Relaxed structures from a DFT study of Si on C's site at the Si core of the Lomer edge dislocation in SiC (F-43m)

They can include metastable forms and reference structures, such as a clean host or a free molecule. Learned potentials proposed many of the starting structures, and made any amorphous part.

The defect in the dipole's cell (C279Si281), relaxed in r2SCAN:
560
Lattice="15.3561 -15.482 -1.5404 15.3562 15.482 1.5401 0 0 12.3218" pbc="T T T"
Si 15.315 -13.823 0
C 13.918 -12.657 0
C 16.969 -12.724 0
Si 15.753 -9.4 0
Si 18.829 -9.44 0
Si 12.749 -9.331 0
Si 9.733 -9.208 0
C 20.433 -8.35 0
C 14.284 -8.269 0
C 17.317 -8.303 0
C 8.187 -8.193 0
C 11.284 -8.219 0
Si 6.418 -5.319 0
Si 9.957 -5.319 0
Si 12.788 -5.074 0
Si 15.754 -4.991 0
Si 18.829 -4.948 0
Si 21.968 -4.878 0
Si 25.119 -4.878 0
Si 8.187 -4.198 0
C 5.101 -4.048 0
C 11.274 -4.047 0
C 14.203 -3.907 0
C 17.23 -3.861 0
C 20.345 -3.79 0
C 26.743 -3.79 0
C 23.544 -3.691 0
Si 7.039 -1.038 0
Si 9.336 -1.038 0
Si 4.174 -0.676 0
Si 12.2 -0.676 0
Si 1.124 -0.584 0
Si 15.251 -0.584 0
Si 18.356 -0.517 0
Si 28.731 -0.517 0
Si 21.551 -0.365 0
Si 25.537 -0.365 0
C 15.066 -14.907 1.541
Si 14.078 -11.571 1.541
Si 17.125 -11.631 1.54
C 18.759 -10.556 1.54
C 15.667 -10.491 1.541
C 12.684 -10.383 1.542
Si 8.187 -7.19 1.543
Si 14.299 -7.202 1.543
Si 17.331 -7.193 1.541
Si 20.437 -7.201 1.54
Si 23.543 -7.204 1.54
C 12.791 -6.126 1.543
C 15.796 -6.084 1.541
C 18.871 -6.074 1.54
C 21.989 -6.033 1.54
Si 5.247 -3.01 1.547
Si 11.128 -3.01 1.547
Si 14.049 -2.822 1.539
Si 17.101 -2.759 1.54
Si 20.258 -2.666 1.54
Si 26.829 -2.666 1.54
Si 23.544 -2.536 1.54
C 3.92 -1.756 1.54
C 12.454 -1.756 1.54
C 15.47 -1.67 1.541
C 18.562 -1.612 1.541
C 28.525 -1.612 1.541
C 21.772 -1.48 1.54
C 25.315 -1.48 1.54
Si 6.231 1.447 1.542
Si 10.144 1.446 1.542
Si 3.047 1.601 1.54
Si 13.328 1.6 1.54
Si 16.416 1.659 1.541
Si 19.438 1.756 1.54
Si 27.649 1.756 1.54
Si 22.255 2.085 1.54
Si 24.833 2.085 1.54
C 8.187 2.418 1.542
C 4.777 2.664 1.54
C 11.598 2.664 1.54
C 14.762 2.758 1.54
C 17.813 2.825 1.54
C 20.7 3.046 1.54
C 26.387 3.046 1.54
C 23.544 3.322 1.54
Si 6.622 5.95 1.54
Si 9.752 5.95 1.54
Si 12.901 6.042 1.54
Si 15.978 6.082 1.54
Si 18.982 6.151 1.54
Si 21.998 6.274 1.54
C 8.187 7.114 1.54
C 11.297 7.132 1.54
C 14.414 7.178 1.54
C 17.447 7.213 1.54
C 20.447 7.263 1.54
Si 18.943 10.408 1.54
Si 12.902 10.534 1.54
Si 15.977 10.491 1.54
C 14.501 11.621 1.54
C 17.528 11.575 1.54
Si 11.307 -7.23 1.567
C 6.597 -6.239 1.586
C 9.778 -6.239 1.586
C 6.737 -1.982 1.586
C 9.637 -1.982 1.586
Si 8.187 -3.04 1.76
Si 15.315 -13.823 3.081
C 13.918 -12.657 3.081
C 16.968 -12.723 3.081
Si 15.753 -9.4 3.082
Si 18.828 -9.437 3.08
Si 12.753 -9.339 3.09
Si 9.732 -9.215 3.085
C 14.283 -8.27 3.083
C 17.316 -8.302 3.081
C 20.432 -8.349 3.08
C 8.187 -8.204 3.084
C 11.291 -8.239 3.101
Si 6.641 -5.171 3.091
Si 9.733 -5.171 3.091
Si 12.736 -5.074 3.081
Si 15.733 -4.99 3.08
Si 18.822 -4.948 3.08
Si 21.966 -4.878 3.08
Si 25.121 -4.878 3.08
C 5.179 -4.058 3.082
C 11.195 -4.058 3.082
C 14.165 -3.907 3.08
C 17.216 -3.86 3.08
C 20.34 -3.79 3.08
C 26.747 -3.79 3.08
C 23.544 -3.691 3.08
Si 7.026 -0.984 3.113
Si 9.348 -0.984 3.113
Si 4.173 -0.671 3.081
Si 12.202 -0.671 3.081
Si 1.123 -0.583 3.081
Si 15.251 -0.583 3.081
Si 18.355 -0.517 3.081
Si 28.732 -0.517 3.08
Si 21.55 -0.365 3.08
Si 25.537 -0.365 3.08
C 5.881 0.415 3.097
C 10.493 0.415 3.097
C 2.795 0.519 3.082
C 13.58 0.519 3.081
C 16.665 0.574 3.081
C 19.761 0.671 3.081
C 27.326 0.671 3.08
C 22.725 1.067 3.08
C 24.362 1.067 3.08
Si 8.187 3.586 3.081
Si 4.905 3.769 3.08
Si 11.469 3.769 3.08
Si 14.606 3.851 3.081
Si 17.653 3.911 3.081
Si 20.607 4.097 3.081
Si 26.48 4.097 3.081
Si 23.544 4.287 3.081
C 6.596 4.79 3.08
C 9.779 4.789 3.081
C 12.971 4.926 3.08
C 16.064 4.991 3.081
C 19.047 5.099 3.082
C 22.011 5.268 3.081
C 25.076 5.268 3.08
Si 11.294 8.281 3.08
Si 14.4 8.289 3.081
Si 17.432 8.279 3.083
Si 20.424 8.252 3.107
C 9.741 9.449 3.08
C 12.86 9.408 3.08
C 15.935 9.398 3.081
C 18.94 9.356 3.083
Si 14.63 12.723 3.08
Si 17.681 12.66 3.08
C 16.261 13.812 3.081
C 8.187 -4.189 3.161
C 15.068 -14.909 4.62
Si 14.079 -11.574 4.624
Si 17.124 -11.63 4.621
C 18.756 -10.551 4.621
C 15.666 -10.491 4.622
C 12.685 -10.389 4.626
Si 8.187 -7.192 4.623
Si 11.278 -7.199 4.625
Si 14.288 -7.198 4.621
Si 17.325 -7.191 4.621
Si 20.435 -7.201 4.621
Si 23.543 -7.204 4.621
C 6.636 -6.19 4.626
C 9.739 -6.19 4.626
C 12.778 -6.121 4.622
C 15.787 -6.082 4.621
C 18.867 -6.073 4.621
C 21.988 -6.033 4.621
Si 5.253 -3.01 4.622
Si 11.121 -3.01 4.622
Si 14.039 -2.821 4.62
Si 17.095 -2.759 4.621
Si 20.256 -2.666 4.62
Si 26.831 -2.666 4.62
Si 23.544 -2.537 4.621
C 6.771 -2.033 4.629
C 9.603 -2.033 4.629
C 3.93 -1.755 4.621
C 12.445 -1.755 4.62
C 15.463 -1.671 4.62
C 18.558 -1.613 4.62
C 28.529 -1.613 4.62
C 21.771 -1.481 4.62
C 25.316 -1.481 4.62
Si 6.225 1.462 4.629
Si 10.149 1.462 4.629
Si 3.046 1.603 4.622
Si 13.329 1.602 4.622
Si 16.416 1.659 4.621
Si 19.438 1.755 4.621
Si 27.65 1.755 4.621
Si 22.255 2.083 4.62
Si 24.833 2.083 4.62
C 8.187 2.426 4.624
C 4.772 2.674 4.626
C 11.603 2.674 4.626
C 14.763 2.759 4.622
C 17.813 2.825 4.621
C 20.7 3.044 4.62
C 26.387 3.045 4.62
C 23.544 3.32 4.62
Si 6.622 5.952 4.62
Si 9.753 5.952 4.621
Si 12.903 6.044 4.621
Si 15.978 6.082 4.622
Si 18.978 6.143 4.63
Si 21.999 6.267 4.625
C 8.187 7.116 4.62
C 11.298 7.133 4.621
C 14.415 7.179 4.621
C 17.448 7.212 4.623
C 20.44 7.243 4.641
Si 18.995 10.408 4.622
Si 12.909 10.534 4.621
Si 15.998 10.492 4.621
C 14.515 11.622 4.621
C 17.566 11.575 4.62
Si 8.187 -3.164 4.658
Si 15.316 -13.826 6.161
C 13.92 -12.662 6.161
C 16.968 -12.724 6.16
Si 15.749 -9.398 6.161
Si 18.826 -9.437 6.162
Si 12.743 -9.33 6.161
Si 9.73 -9.215 6.161
C 14.277 -8.267 6.161
C 17.313 -8.301 6.162
C 20.431 -8.348 6.161
C 8.187 -8.205 6.161
C 11.276 -8.22 6.161
Si 6.647 -5.169 6.161
Si 9.727 -5.169 6.161
Si 12.733 -5.072 6.161
Si 15.73 -4.989 6.161
Si 18.82 -4.947 6.161
Si 21.966 -4.878 6.161
Si 25.121 -4.878 6.161
C 8.187 -4.183 6.161
C 5.181 -4.057 6.161
C 11.194 -4.057 6.161
C 14.162 -3.906 6.161
C 17.214 -3.86 6.161
C 20.339 -3.79 6.161
C 26.748 -3.79 6.161
C 23.544 -3.691 6.161
Si 7.036 -1.017 6.161
Si 9.339 -1.017 6.161
Si 4.176 -0.672 6.161
Si 12.198 -0.672 6.161
Si 1.126 -0.584 6.161
Si 15.249 -0.584 6.161
Si 18.354 -0.518 6.161
Si 28.733 -0.517 6.16
Si 21.55 -0.366 6.16
Si 25.538 -0.366 6.16
C 5.892 0.395 6.161
C 10.482 0.394 6.161
C 2.798 0.518 6.161
C 13.577 0.518 6.161
C 16.663 0.573 6.16
C 19.76 0.67 6.16
C 27.327 0.67 6.16
C 22.725 1.066 6.16
C 24.362 1.065 6.16
Si 8.187 3.592 6.161
Si 4.901 3.778 6.161
Si 11.473 3.777 6.161
Si 14.607 3.852 6.162
Si 17.652 3.908 6.164
Si 20.606 4.093 6.162
Si 26.481 4.093 6.162
Si 23.544 4.282 6.162
C 6.595 4.793 6.161
C 9.78 4.793 6.161
C 12.975 4.931 6.161
C 16.065 4.99 6.162
C 19.046 5.092 6.167
C 22.012 5.26 6.163
C 25.075 5.261 6.163
Si 11.296 8.281 6.161
Si 14.406 8.291 6.161
Si 17.442 8.284 6.162
Si 20.453 8.283 6.166
C 9.743 9.449 6.161
C 12.864 9.409 6.161
C 15.944 9.4 6.161
C 18.953 9.361 6.162
Si 14.636 12.723 6.161
Si 17.691 12.66 6.161
C 16.268 13.811 6.161
C 15.067 -14.909 7.701
Si 14.08 -11.574 7.698
Si 17.125 -11.632 7.701
C 18.759 -10.556 7.701
C 15.667 -10.492 7.7
C 12.685 -10.39 7.695
Si 8.187 -7.192 7.699
Si 11.278 -7.199 7.697
Si 14.288 -7.198 7.701
Si 17.325 -7.191 7.701
Si 20.435 -7.201 7.701
Si 23.544 -7.204 7.701
C 6.635 -6.19 7.696
C 9.739 -6.19 7.696
C 12.778 -6.121 7.7
C 15.787 -6.082 7.701
C 18.867 -6.073 7.701
C 21.988 -6.033 7.701
Si 8.187 -3.164 7.664
Si 5.254 -3.01 7.7
Si 11.121 -3.01 7.7
Si 14.039 -2.821 7.702
Si 17.095 -2.759 7.701
Si 20.256 -2.666 7.701
Si 26.831 -2.666 7.701
Si 23.544 -2.536 7.701
C 6.771 -2.033 7.693
C 9.603 -2.033 7.693
C 3.93 -1.755 7.702
C 12.444 -1.755 7.701
C 15.463 -1.671 7.701
C 18.558 -1.613 7.701
C 28.529 -1.613 7.701
C 21.771 -1.481 7.701
C 25.316 -1.481 7.701
Si 6.225 1.462 7.694
Si 10.149 1.462 7.694
Si 3.047 1.602 7.701
Si 13.328 1.602 7.7
Si 16.415 1.656 7.701
Si 19.437 1.753 7.701
Si 27.65 1.753 7.701
Si 22.255 2.081 7.701
Si 24.833 2.081 7.701
C 8.187 2.426 7.698
C 4.772 2.673 7.696
C 11.603 2.673 7.696
C 14.763 2.758 7.701
C 17.811 2.82 7.701
C 20.7 3.041 7.701
C 26.387 3.041 7.701
C 23.544 3.316 7.701
Si 6.621 5.952 7.702
Si 9.753 5.952 7.702
Si 12.905 6.045 7.702
Si 15.982 6.084 7.701
Si 18.988 6.152 7.701
Si 22.001 6.267 7.701
C 8.187 7.116 7.702
C 11.3 7.133 7.702
C 14.418 7.18 7.702
C 17.454 7.215 7.701
C 20.455 7.262 7.701
Si 18.998 10.41 7.701
Si 12.911 10.535 7.701
Si 16.001 10.493 7.701
C 14.517 11.622 7.701
C 17.569 11.576 7.701
Si 15.315 -13.823 9.241
C 13.918 -12.657 9.241
C 16.969 -12.724 9.241
Si 15.753 -9.4 9.24
Si 18.829 -9.439 9.241
Si 12.753 -9.34 9.232
Si 9.733 -9.215 9.237
C 14.283 -8.27 9.239
C 17.316 -8.304 9.241
C 20.433 -8.35 9.241
C 8.187 -8.204 9.238
C 11.291 -8.239 9.221
Si 6.641 -5.171 9.231
Si 9.733 -5.171 9.231
Si 12.736 -5.074 9.241
Si 15.733 -4.989 9.241
Si 18.822 -4.948 9.241
Si 21.967 -4.878 9.241
Si 25.121 -4.878 9.241
C 8.187 -4.189 9.162
C 5.179 -4.058 9.24
C 11.195 -4.058 9.24
C 14.165 -3.907 9.242
C 17.216 -3.86 9.241
C 20.34 -3.79 9.241
C 26.747 -3.79 9.241
C 23.544 -3.691 9.241
Si 7.026 -0.984 9.209
Si 9.348 -0.984 9.209
Si 4.173 -0.671 9.241
Si 12.202 -0.672 9.241
Si 1.124 -0.584 9.242
Si 15.251 -0.584 9.242
Si 18.355 -0.517 9.242
Si 28.732 -0.517 9.241
Si 21.55 -0.366 9.242
Si 25.537 -0.366 9.242
C 5.882 0.415 9.225
C 10.493 0.415 9.225
C 2.795 0.518 9.241
C 13.58 0.519 9.241
C 16.664 0.573 9.241
C 19.761 0.67 9.242
C 27.326 0.67 9.242
C 22.725 1.066 9.242
C 24.362 1.066 9.242
Si 8.187 3.586 9.241
Si 4.905 3.769 9.241
Si 11.469 3.769 9.241
Si 14.606 3.85 9.241
Si 17.651 3.907 9.239
Si 20.606 4.093 9.24
Si 26.481 4.093 9.24
Si 23.544 4.282 9.24
C 6.596 4.79 9.242
C 9.779 4.789 9.242
C 12.972 4.926 9.242
C 16.064 4.99 9.24
C 19.046 5.092 9.236
C 22.012 5.26 9.24
C 25.075 5.26 9.239
Si 11.296 8.281 9.242
Si 14.406 8.291 9.242
Si 17.442 8.284 9.241
Si 20.453 8.283 9.237
C 9.743 9.449 9.242
C 12.864 9.409 9.242
C 15.943 9.4 9.241
C 18.953 9.361 9.241
Si 14.636 12.723 9.241
Si 17.691 12.661 9.242
C 16.268 13.811 9.241
Si 8.187 -3.04 10.562
C 6.597 -6.239 10.736
C 9.778 -6.239 10.736
C 6.737 -1.982 10.736
C 9.637 -1.982 10.736
C 15.067 -14.908 10.782
Si 14.078 -11.571 10.781
Si 17.125 -11.632 10.781
C 18.76 -10.556 10.781
C 15.667 -10.491 10.781
C 12.684 -10.383 10.78
Si 8.187 -7.19 10.779
Si 11.307 -7.23 10.755
Si 14.299 -7.203 10.779
Si 17.331 -7.193 10.781
Si 20.437 -7.202 10.781
Si 23.543 -7.205 10.781
C 12.791 -6.126 10.779
C 15.796 -6.084 10.781
C 18.871 -6.074 10.781
C 21.99 -6.033 10.781
Si 5.247 -3.01 10.775
Si 11.128 -3.01 10.775
Si 14.049 -2.822 10.783
Si 17.101 -2.759 10.782
Si 20.258 -2.666 10.782
Si 26.829 -2.666 10.782
Si 23.544 -2.536 10.782
C 3.921 -1.756 10.782
C 12.454 -1.756 10.782
C 15.47 -1.67 10.781
C 18.562 -1.612 10.782
C 28.525 -1.612 10.782
C 21.772 -1.48 10.782
C 25.315 -1.48 10.782
Si 6.231 1.447 10.781
Si 10.144 1.446 10.781
Si 3.047 1.6 10.782
Si 13.328 1.6 10.782
Si 16.416 1.658 10.782
Si 19.438 1.755 10.782
Si 27.65 1.755 10.782
Si 22.255 2.083 10.782
Si 24.833 2.083 10.782
C 8.187 2.418 10.78
C 4.777 2.664 10.782
C 11.598 2.664 10.782
C 14.762 2.758 10.781
C 17.813 2.824 10.781
C 20.7 3.045 10.782
C 26.387 3.045 10.782
C 23.544 3.32 10.783
Si 6.622 5.95 10.782
Si 9.753 5.95 10.782
Si 12.902 6.042 10.782
Si 15.978 6.082 10.78
Si 18.978 6.142 10.772
Si 21.998 6.267 10.777
C 8.187 7.114 10.782
C 11.298 7.132 10.782
C 14.414 7.178 10.781
C 17.448 7.212 10.779
C 20.44 7.243 10.762
Si 18.995 10.408 10.781
Si 12.909 10.534 10.782
Si 15.998 10.492 10.782
C 14.515 11.622 10.782
C 17.566 11.575 10.782
C 5.9 0.384 12.322
C 10.475 0.384 12.322
C 2.798 0.518 12.322
C 13.577 0.518 12.322
C 16.664 0.574 12.322
C 19.761 0.671 12.322
C 27.326 0.671 12.322
C 22.725 1.067 12.322
C 24.362 1.067 12.322
Si 8.187 3.583 12.322
Si 4.906 3.768 12.322
Si 11.469 3.768 12.322
Si 14.606 3.85 12.322
Si 17.653 3.911 12.322
Si 20.607 4.097 12.322
Si 26.48 4.097 12.322
Si 23.544 4.287 12.322
C 6.596 4.788 12.322
C 9.778 4.788 12.322
C 12.971 4.925 12.322
C 16.064 4.99 12.321
C 19.047 5.099 12.32
C 22.011 5.268 12.322
C 25.076 5.268 12.322
Si 11.294 8.28 12.322
Si 14.4 8.288 12.321
Si 17.431 8.279 12.32
Si 20.424 8.252 12.295
C 9.741 9.449 12.322
C 12.86 9.408 12.322
C 15.934 9.398 12.321
C 18.94 9.356 12.319
Si 14.63 12.723 12.322
Si 17.682 12.66 12.323
C 16.261 13.812 12.321
